Relaxed crystal structures

BiMg2O4 (P2221), relaxed in r2SCAN:
{"group": "P222_1", "cell": {"a": 6.342, "b": 6.327, "c": 8.87}, "sites": [["Bi", "2b", 0.7707, 0.5, 0], ["Bi", "2d", 0.5, 0.7933, 0.25], ["Mg", "2a", 0.7877, 0, 0], ["Mg", "2c", 0, 0.7702, 0.25], ["Mg", "4e", 0.2442, 0.256, 0.1346], ["O", "4e", 0.9966, 0.2536, 0.9878], ["O", "4e", 0.5329, 0.2535, 0.0156], ["O", "4e", 0.2261, 1.0026, 0.2643], ["O", "4e", 0.2231, 0.5147, 0.2648]]}

LaBiMg4O8 (P2221), no spin, relaxed in r2SCAN:
{"group": "P222_1", "cell": {"a": 6.48, "b": 6.334, "c": 8.811}, "sites": [["Bi", "2b", 0.763, 0.5, 0], ["La", "2d", 0.5, 0.813, 0.25], ["Mg", "2a", 0.8112, 0, 0], ["Mg", "2c", 0, 0.7703, 0.25], ["Mg", "4e", 0.2375, 0.2643, 0.1379], ["O", "4e", 0.9952, 0.2609, 0.989], ["O", "4e", 0.5296, 0.2569, 0.0216], ["O", "4e", 0.2136, 1.0088, 0.2661], ["O", "4e", 0.2282, 0.5264, 0.2633]]}
